Relaxed surfaces of Ca2CrTc2O12 (Pbcn)

Miller indices refer to the conventional cell with roughly a = 13.9 Å, b = 9.9 Å, c = 10.1 Å. A slab's termination, or an adsorbate's site, needn't be the most stable one. Unless it was free, the lattice is the bulk crystal's, which may come from another functional.

A (112) slab (24 Ca, 12 Cr, 144 O and 24 Tc atoms), relaxed in r2SCAN with the first 98 atoms held:
204
Lattice="16.9748 0 0 5.4173 18.9691 0 0 0 29.7192" pbc="T T F"
O 7.505 10.837 11.772
O 20.043 16.599 11.753
Ca 10.863 4.28 11.944
O 6.94 16.91 11.869
Tc 13.342 1.186 11.954
O 4.398 4.352 11.995
O 7.23 6.089 11.953
O 2.821 9.566 12.148
O 4.921 11.795 12.15
O 16.576 6.613 12.28
O 5.305 0.722 12.548
O 12.337 2.469 12.47
Ca 13.572 13.411 12.51
O 7.107 13.488 12.552
Tc 6.535 11.884 12.713
Tc 15.496 16.897 12.745
O 11.308 9.091 12.909
O 14.923 15.293 12.905
Ca 8.459 15.371 12.947
O 4.276 7.343 12.987
O 17.012 3.2 13.177
O 13.792 0.246 13.309
O 17.109 16.987 13.307
O 9.383 3.723 13.504
Ca 5.75 5.532 13.513
O 12.215 5.46 13.462
Tc 3.272 8.626 13.503
O 15.091 11.871 13.588
O 9.402 17.462 13.604
O 18.962 12.182 13.704
O 14.526 17.945 13.685
Ca 19.421 16.878 13.889
Tc 10.271 18.885 13.987
O 9.939 14.212 14.132
O 15.992 9.31 14.216
O 18.855 7.989 14.267
O 6.603 11.395 14.349
O 6.849 3.78 14.38
Ca 16.712 7.04 14.455
O 12.473 13.4 14.465
O 19.285 14.736 14.459
O 4.141 9.594 14.614
O 10.475 11.636 14.578
Tc 15.022 10.614 14.745
Cr 8.406 3.458 14.787
Cr 16.893 3.458 14.787
O 14.4 6.565 14.808
O 6.985 15.691 14.805
O 21.564 17.125 14.825
O 3.85 0.943 14.914
O 13.409 10.069 14.911
Cr 10.916 13.176 14.933
Cr 19.404 13.176 14.933
O 11.663 18.478 14.895
Tc 12.787 6.02 14.974
O 17.335 4.998 15.141
O 6.693 7.04 15.105
O 8.525 1.898 15.26
O 15.336 3.234 15.254
Ca 11.097 9.594 15.264
O 3.986 12.854 15.339
O 4.231 5.239 15.37
O 11.817 7.324 15.503
O 8.954 8.645 15.452
O 0.896 2.422 15.587
Tc 5.98 16.718 15.733
Ca 13.805 18.725 15.83
O 8.847 4.452 16.015
O 18.701 17.658 16.034
O 12.718 4.763 16.131
O 6.85 18.141 16.115
Tc 7.563 8.008 16.216
Ca 5.084 11.102 16.206
O 18.426 12.911 16.215
O 15.594 11.174 16.257
O 14.017 16.388 16.41
O 16.117 18.616 16.412
O 10.797 13.434 16.542
O 6.558 9.291 16.732
Ca 2.376 1.263 16.772
O 12.886 1.341 16.814
O 16.501 7.543 16.81
Tc 4.3 4.75 17.007
Tc 17.731 18.706 16.975
O 3.727 3.146 17.167
Ca 14.238 3.223 17.209
O 15.472 14.165 17.249
O 5.529 15.912 17.172
O 11.233 10.021 17.439
O 5.913 4.84 17.57
O 8.014 7.068 17.571
O 6.436 12.282 17.724
O 3.604 10.545 17.766
Ca 16.946 12.354 17.775
Tc 14.468 15.448 17.765
O 9.312 18.693 17.85
O 3.33 5.797 17.947
O 7.766 0.035 17.966
O 13.322 4.46 7.614
O 8.716 2.611 8.025
O 15.92 12.092 8.254
O 10.305 0.417 8.645
O 6.817 17.199 9.103
Tc 13.925 4.635 9.173
Tc 9.196 1.6 9.273
O 3.648 4.462 9.326
O 15.244 3.568 9.387
O 14.452 6.27 9.418
O 20.934 15.867 9.39
Ca 17.001 17.65 9.44
O 11.385 16.742 9.485
O 7.918 7.516 9.725
O 18.304 15.996 9.756
O 7.819 0.786 9.908
Tc 16.058 11.733 9.887
O 17.479 7.393 9.95
O 5.068 2.248 10.167
O 15.418 10.154 10.191
O 12.682 4.278 10.317
Ca 8.557 9.548 10.258
O 10.804 9.924 10.283
O 17.717 11.738 10.343
Cr 19.791 15.616 10.45
Ca 11.102 18.903 10.408
O 9.957 2.529 10.501
O 17.568 4.77 10.5
Tc 7.129 17.999 10.543
O 8.759 18.572 10.501
Tc 3.89 3.428 10.627
Ca 15.428 7.898 10.622
O 0.621 0.363 10.701
O 12.522 0.227 10.78
O 15.18 12.887 10.8
O 9.717 5.882 10.913
O 19.807 14.026 10.921
Cr 11.387 15.964 10.924
O 2.419 2.611 10.989
Ca 17.042 2.646 10.988
O 13.191 8.575 10.995
Cr 17.779 6.264 11.106
O 12.518 14.766 11.052
O 15.442 17.365 11.089
Cr 8.421 6.846 11.15
O 9.886 15.361 11.219
O 14.78 1.812 11.303
Tc 12.016 9.709 11.499
Ca 19.604 11.972 11.618
O 2.25 6.436 11.727
O 12.749 11.212 11.836
O 8.884 8.194 11.967
O 11.707 17.18 11.975
O 21.52 18.423 17.744
O 18.925 8.44 17.752
O 15.061 5.422 17.884
O 8.585 10.198 17.992
Ca 8.205 4.662 18.102
Tc 15.793 6.925 18.221
O 13.03 14.822 18.416
O 0.948 1.273 18.501
Cr 19.388 9.788 18.569
Cr 10.03 10.37 18.613
O 17.785 18.239 18.63
O 15.292 1.868 18.668
O 14.619 8.059 18.724
O 8.415 14.023 18.73
Ca 10.767 13.988 18.731
Cr 16.422 0.67 18.796
O 8.002 2.608 18.799
O 18.093 10.752 18.806
O 12.629 3.747 18.919
O 15.287 16.407 18.939
O 10.213 16.271 19.019
Ca 12.381 8.736 19.097
Tc 6.945 13.206 19.093
O 10.242 11.864 19.219
O 17.852 14.105 19.218
O 7.493 17.032 19.218
Tc 9.123 17.604 19.177
Cr 8.018 1.018 19.269
Ca 5.15 16.7 19.311
O 10.092 4.896 19.377
O 17.005 6.71 19.437
O 15.127 12.356 19.403
O 12.391 6.48 19.528
Ca 2.277 7.086 19.461
O 5.767 14.386 19.552
Tc 11.751 4.901 19.833
O 10.331 9.241 19.769
O 19.99 15.848 19.811
O 9.506 0.638 19.963
O 2.917 9.118 19.994
O 21.841 18.861 20.234
O 6.875 0.767 20.329
O 13.358 10.364 20.301
O 12.565 13.066 20.332
Ca 16.225 17.953 20.279
O 7.187 12.172 20.394
Tc 18.613 15.034 20.446
Tc 13.884 11.999 20.547
O 9.434 18.404 20.617
O 17.504 16.217 21.074
O 11.889 4.542 21.466
O 19.093 14.023 21.694
O 14.487 12.174 22.105

A (111) slab (16 Ca, 8 Cr, 96 O and 16 Tc atoms), relaxed in r2SCAN with the first 80 atoms held:
136
Lattice="14.1111 0 0 6.9515 15.4861 0 0 0 30.6925" pbc="T T F"
O 9.478 6.718 11.668
O 16.814 12.911 11.741
O 3.489 3.691 11.927
O 8.855 9.696 12.015
O 12.241 10.537 12.017
O 14.837 3.943 12.183
O 13.593 14.173 12.23
O 16.189 7.579 12.396
O 5.464 8.421 12.397
O 10.83 14.426 12.485
O 11.616 5.206 12.671
O 18.952 11.399 12.744
Ca 15.867 14.818 12.737
O 1.988 1.533 12.835
Tc 2.129 3.238 12.859
O 8.505 12.332 12.874
Ca 8.508 14.678 13.01
O 20.399 14.993 13.039
Tc 10.422 6.369 13.051
Tc 8.714 10.712 13.384
O 10.876 0.074 13.471
O 12.714 2.027 13.516
O 11.175 7.8 13.612
O 6.002 3.121 13.79
Cr 12.41 0.457 13.884
Cr 15.886 8.2 13.884
O 7.699 0.912 14.049
O 14.352 8.758 13.953
Ca 12.391 9.788 14.125
O 16.924 9.44 14.16
O 9.407 5.762 14.285
O 7.354 10.222 14.296
Ca 5.033 9.648 14.398
O 10.118 10.577 14.351
O 2.339 3.771 14.471
O 15.548 13.346 14.596
Tc 6.946 2.203 14.881
O 16.101 7.032 15.006
O 13.338 11.711 15.089
O 8.853 14.673 15.205
O 12.625 0.23 15.488
O 8.141 3.192 15.603
O 5.378 7.871 15.686
Tc 14.533 12.7 15.811
O 5.931 1.557 16.096
O 5.029 11.132 16.222
O 11.361 4.326 16.341
Ca 16.446 5.255 16.294
O 14.125 4.681 16.397
O 12.072 9.141 16.407
O 4.555 5.463 16.532
Ca 9.088 5.115 16.567
O 13.78 13.991 16.643
O 7.127 6.145 16.739
Cr 5.593 6.703 16.809
Cr 9.068 14.446 16.809
O 15.477 11.782 16.902
O 10.304 7.103 17.081
O 8.765 12.876 17.176
O 10.603 14.829 17.221
Tc 12.764 4.191 17.309
Tc 11.057 8.534 17.641
Ca 12.97 0.225 17.682
O 8.031 15.396 17.653
O 12.974 2.571 17.819
Tc 5.239 11.665 17.834
O 2.526 3.504 17.949
O 19.491 13.37 17.858
Ca 5.612 0.085 17.956
O 9.862 9.697 18.021
O 10.649 0.477 18.208
O 16.015 6.482 18.295
O 5.289 7.324 18.297
O 7.886 0.73 18.463
O 6.642 10.96 18.51
O 9.238 4.366 18.676
O 12.623 5.207 18.677
O 17.989 11.212 18.765
O 4.665 1.992 18.952
O 12.001 8.185 19.024
O 12.728 6.016 7.429
O 8.966 2.294 8.942
Tc 12.916 6.1 9.094
O 14.451 6.799 9.459
O 11.186 9.855 9.637
O 12.902 4.505 9.751
O 11.604 6.999 9.773
O 12.859 11.912 9.853
O 4.279 7.771 9.965
O 11.989 14.579 9.965
O 7.088 8.02 10.143
Ca 9.668 8.445 10.14
O 18.989 12.287 10.127
O 13.884 9.5 10.151
Ca 15.812 8.479 10.383
Cr 12.554 10.465 10.397
Cr 9.033 2.256 10.52
O 17.185 10.291 10.822
O 10.569 2.626 11.033
Tc 5.65 7.52 10.95
O 8.619 0.754 11.054
O 7.949 3.373 11.14
O 5.761 5.842 11.31
Tc 17.987 11.725 11.356
Ca 5.847 3.462 11.541
Tc 12.207 14.952 11.582
O 5.386 1.192 11.705
Ca 12.487 3.312 11.697
Ca 8.992 11.591 18.995
O 16.092 13.711 18.987
Tc 16.223 15.437 19.111
Ca 15.631 11.441 19.151
Tc 3.492 3.178 19.336
O 15.718 9.061 19.382
O 13.53 11.53 19.552
O 12.86 14.149 19.638
Tc 15.829 7.383 19.742
O 10.91 12.277 19.659
O 4.294 4.612 19.87
Cr 12.446 12.647 20.172
Cr 8.925 4.438 20.295
Ca 5.667 6.424 20.309
O 7.595 5.403 20.542
O 14.391 6.883 20.55
O 2.489 2.616 20.565
Ca 11.811 6.458 20.553
O 9.49 0.324 20.727
O 17.2 7.132 20.727
O 8.619 2.991 20.84
O 9.874 7.904 20.919
O 8.577 10.398 20.941
O 10.293 5.048 21.055
O 7.028 8.104 21.233
Tc 8.563 8.803 21.598
O 12.513 12.609 21.751
O 8.751 8.887 23.263

A (110) slab (16 Ca, 8 Cr, 96 O and 16 Tc atoms), relaxed in r2SCAN with the first 80 atoms held:
136
Lattice="10.0513 0 0 0 16.9748 0 0 0 33.0128" pbc="T T F"
O 3.741 0.896 11.892
O 1.285 9.383 11.892
Cr 2.513 8.406 12.347
Cr 2.513 16.893 12.347
O 1.998 6.849 12.405
O 3.028 15.336 12.405
O 7.023 1.277 12.564
Cr 7.539 8.208 12.622
O 8.054 9.764 12.564
Cr 7.539 16.695 12.622
O 8.767 7.23 13.077
O 6.311 15.717 13.077
O 4.697 3.727 13.343
O 0.328 12.215 13.343
Ca 0.334 5.75 13.432
Ca 4.692 14.238 13.432
O 6.311 8.089 13.694
O 8.767 16.576 13.694
O 1.998 0.36 13.841
O 3.028 8.847 13.841
O 2.064 4.231 14.166
O 2.962 12.718 14.166
Tc 3.711 4.3 14.619
Tc 1.314 12.787 14.619
O 8.979 4.276 14.688
O 6.098 12.764 14.688
O 4.141 5.913 14.993
O 0.885 14.4 14.993
Ca 4.692 8.225 15.209
Ca 0.334 16.712 15.209
O 0.885 6.693 15.554
O 4.141 15.181 15.554
O 9.723 1.88 15.914
O 5.354 10.368 15.914
O 3.954 3.33 16.005
Tc 8.737 3.272 16.05
O 1.072 11.817 16.005
Tc 6.34 11.759 16.05
O 7.089 2.821 16.129
O 7.988 11.308 16.129
O 2.962 8.014 16.884
O 2.064 16.501 16.884
O 6.098 7.505 17.007
Tc 1.314 7.563 16.963
O 8.979 15.992 17.007
Tc 3.711 16.05 16.963
O 4.697 0.467 17.098
O 0.328 8.954 17.098
O 9.167 4.141 17.459
O 5.91 12.629 17.459
Ca 5.359 2.609 17.803
Ca 9.718 11.097 17.803
O 5.91 4.921 18.02
O 9.167 13.409 18.02
O 1.072 6.558 18.325
O 3.954 15.046 18.325
Tc 6.34 6.535 18.394
Tc 8.737 15.022 18.394
O 7.988 6.603 18.847
O 7.089 15.091 18.847
O 7.023 1.987 19.172
O 8.054 10.475 19.172
O 3.741 2.746 19.319
O 1.285 11.233 19.319
Ca 9.718 5.084 19.581
Ca 5.359 13.572 19.581
O 5.354 7.107 19.669
O 9.723 15.594 19.669
O 1.285 3.604 19.936
O 3.741 12.092 19.936
O 1.998 1.07 20.448
Cr 2.513 2.627 20.391
O 3.028 9.558 20.448
Cr 2.513 11.114 20.391
O 8.054 3.986 20.608
O 7.023 12.473 20.608
Cr 7.539 2.429 20.666
Cr 7.539 10.916 20.666
O 8.767 1.451 21.121
O 6.311 9.939 21.121
O 3.73 4.27 7.353
O 1.295 12.758 7.353
Tc 3.656 4.926 8.903
O 4.584 6.408 8.945
Tc 1.37 13.413 8.903
O 0.442 14.896 8.945
O 9.009 4.788 9.013
O 6.068 13.275 9.013
O 2.045 5.251 9.282
O 2.98 13.738 9.282
O 9.441 2.146 9.773
Ca 5.336 8.333 9.844
O 5.636 10.633 9.773
Ca 9.741 16.821 9.844
O 4.282 3.772 10.041
O 0.744 12.259 10.041
Tc 8.873 3.705 10.285
Tc 6.204 12.193 10.285
O 7.208 3.574 10.697
O 7.869 12.061 10.697
O 7.028 7.772 11.12
O 8.049 16.26 11.12
O 1.283 0.046 11.279
O 3.742 8.533 11.279
Ca 5.349 2.433 11.558
O 9.758 4.29 11.641
Ca 9.728 10.92 11.558
O 5.319 12.777 11.641
O 0.293 6.545 21.372
O 4.733 15.032 21.372
Ca 4.702 8.402 21.455
Ca 0.323 16.889 21.455
O 6.309 2.301 21.734
O 8.768 10.789 21.734
O 3.024 3.062 21.893
O 2.002 11.55 21.893
O 2.844 7.261 22.315
O 2.182 15.748 22.315
Tc 1.179 7.129 22.728
Tc 3.847 15.617 22.728
O 5.77 7.063 22.972
O 9.307 15.55 22.972
O 4.415 0.201 23.24
Ca 4.715 2.501 23.169
O 0.611 8.688 23.24
Ca 0.311 10.988 23.169
O 8.006 5.584 23.731
O 7.071 14.071 23.731
O 1.043 6.047 24
O 3.983 14.534 24
O 5.468 4.426 24.068
Tc 6.396 5.909 24.11
O 9.609 12.914 24.068
Tc 8.681 14.396 24.11
O 6.321 6.564 25.66
O 8.756 15.052 25.66
